Relaxed structures: In0.5Al0.0625Ga0.4375Sb/In0.5Al0.0625Ga0.4375As0.375Sb0.625 on In0.375Ga0.625Sb(001)

Each layer is strained to the substrate's lattice, and an alloy is one quasirandom cell.

Bulk In0.5Al0.0625Ga0.4375Sb, strained in its (001) plane (1 Al, 7 Ga, 8 In and 16 Sb atoms), relaxed in r2SCAN+rVV10:
32
Lattice="8.8615 0 0 0 8.8615 0 0 0 12.7469" pbc="T T T"
In 0.038 4.466 0.75
Ga 4.387 4.467 0.743
In 0.046 8.823 0.751
In 4.39 8.828 0.752
Sb 6.54 4.433 2.272
Sb 6.649 0.002 2.389
Sb 2.318 4.532 2.394
Sb 2.218 8.756 2.511
In 2.251 2.25 4.033
In 6.605 2.257 4.031
Ga 2.254 6.606 4.043
In 6.611 6.609 4.031
Sb 0.099 6.541 5.576
Sb 8.86 2.32 5.679
Sb 4.334 6.643 5.686
Sb 4.425 2.213 5.787
Ga 0.036 4.462 7.213
Ga 4.4 4.458 7.22
In 0.033 8.831 7.213
Ga 4.393 8.831 7.226
Sb 6.649 4.524 8.655
Sb 2.219 4.433 8.763
Sb 6.544 8.77 8.757
Sb 2.313 0.003 8.864
Ga 2.251 2.25 10.311
In 6.613 2.25 10.31
Ga 2.248 6.616 10.304
Al 6.613 6.612 10.301
Sb 0.009 6.644 11.74
Sb 0.106 2.214 11.844
Sb 4.419 6.547 11.849
Sb 4.326 2.314 11.952

Bulk In0.5Al0.0625Ga0.4375As0.375Sb0.625, strained in its (001) plane (1 Al, 6 As, 7 Ga, 8 In and 10 Sb atoms), relaxed in r2SCAN+rVV10:
32
Lattice="8.8615 0 0 0 8.8615 0 0 0 12.0557" pbc="T T T"
Ga 0.121 0.018 0.725
In 8.819 4.402 0.704
Al 4.513 4.513 0.778
Ga 4.321 8.798 0.799
Sb 6.662 0.079 2.086
As 6.563 4.342 2.154
As 2.212 8.846 2.175
Sb 2.312 4.454 2.291
Ga 2.245 2.073 3.61
Ga 6.607 2.278 3.566
In 6.621 6.573 3.612
Ga 2.235 6.799 3.639
Sb 8.838 2.194 5.024
Sb 4.45 2.107 5.143
Sb 0.086 6.671 5.138
Sb 4.345 6.764 5.256
In 0.052 4.406 6.726
Ga 4.514 0.039 6.83
In 8.768 0.024 6.809
In 4.374 4.398 6.769
Sb 2.295 0.082 8.345
As 6.548 8.846 8.267
Sb 6.665 4.451 8.375
Sb 2.188 4.337 8.493
In 6.701 2.077 9.878
Ga 2.141 2.166 9.956
In 2.242 6.678 10.029
In 6.62 6.789 9.958
As 0.09 2.078 11.346
Sb 4.336 2.197 11.433
As 8.852 6.773 11.443
As 4.448 6.669 11.538

A superlattice of the two layers (3 Al, 8 As, 21 Ga, 24 In and 40 Sb atoms), relaxed in r2SCAN:
96
Lattice="8.8615 0 0 0 8.8615 0 0 0 37.2039" pbc="T T T"
Ga 4.35 4.442 0.693
In 0.011 0.033 0.761
In 4.423 0.019 0.798
In 0.068 4.416 0.767
Sb 6.523 4.434 2.223
Sb 6.659 0.017 2.437
Sb 2.334 4.49 2.41
Sb 2.207 8.797 2.498
In 6.593 2.294 4.03
Ga 2.254 6.615 4.003
In 6.608 6.587 4.014
In 2.253 2.242 4.074
Sb 0.102 6.539 5.549
Sb 8.846 2.328 5.68
Sb 4.328 6.644 5.662
Sb 4.433 2.215 5.801
Ga 0.038 4.471 7.196
Ga 4.398 4.467 7.208
In 0.026 8.827 7.192
Ga 4.396 8.824 7.218
Sb 6.651 4.531 8.633
Sb 2.217 4.438 8.738
Sb 6.545 8.769 8.745
Sb 2.31 0.003 8.845
Ga 2.252 2.26 10.284
In 6.616 2.256 10.288
Ga 2.247 6.611 10.277
Al 6.615 6.61 10.276
Sb 0.008 6.642 11.705
Sb 0.11 2.218 11.818
Sb 4.423 6.526 11.812
Sb 4.327 2.334 11.926
In 4.382 8.821 13.418
In 0.02 4.473 13.464
Ga 4.401 4.474 13.495
In 0.068 8.817 13.456
Sb 6.639 0.001 15.031
Sb 6.558 4.433 15.042
Sb 2.295 4.559 15.104
Sb 2.245 8.737 15.203
In 6.608 2.192 16.736
In 2.25 2.251 16.679
In 6.62 6.671 16.736
Ga 2.255 6.612 16.781
Sb 0.029 2.151 18.346
Sb 0.092 6.695 18.311
Sb 4.398 2.216 18.442
Sb 4.356 6.632 18.407
Al 4.499 4.419 19.936
Ga 0.138 8.854 19.862
Ga 4.309 8.854 19.883
In 8.819 4.426 19.962
Sb 6.651 0.042 21.205
As 2.227 0.001 21.316
As 6.537 4.341 21.343
Sb 2.332 4.431 21.492
Ga 6.604 2.246 22.707
Ga 2.245 2.059 22.795
In 6.589 6.574 22.79
Ga 2.262 6.806 22.788
Sb 8.828 2.18 24.178
Sb 4.458 2.087 24.302
Sb 0.091 6.67 24.264
Sb 4.334 6.765 24.44
In 0.058 4.406 25.862
In 4.376 4.382 25.926
Ga 4.515 0.037 25.998
In 8.769 0.011 25.953
As 6.554 8.839 27.411
Sb 2.292 0.081 27.493
Sb 6.674 4.452 27.518
Sb 2.184 4.333 27.645
In 6.703 2.07 29.01
Ga 2.139 2.157 29.104
In 6.622 6.792 29.098
In 2.242 6.684 29.175
As 0.083 2.063 30.478
Sb 4.342 2.193 30.568
As 8.846 6.791 30.584
As 4.454 6.678 30.678
In 8.803 4.399 31.845
Ga 0.117 0.025 31.945
Al 4.522 4.513 31.953
Ga 4.328 8.804 32.007
Sb 6.652 0.098 33.324
As 6.579 4.335 33.32
Sb 2.288 4.457 33.401
As 2.223 8.851 33.39
Ga 2.243 2.13 34.767
Ga 6.604 2.315 34.797
In 6.639 6.552 34.785
Ga 2.222 6.752 34.798
Sb 0.012 2.23 36.225
Sb 4.403 2.284 36.337
Sb 0.093 6.655 36.327
Sb 4.339 6.607 36.381
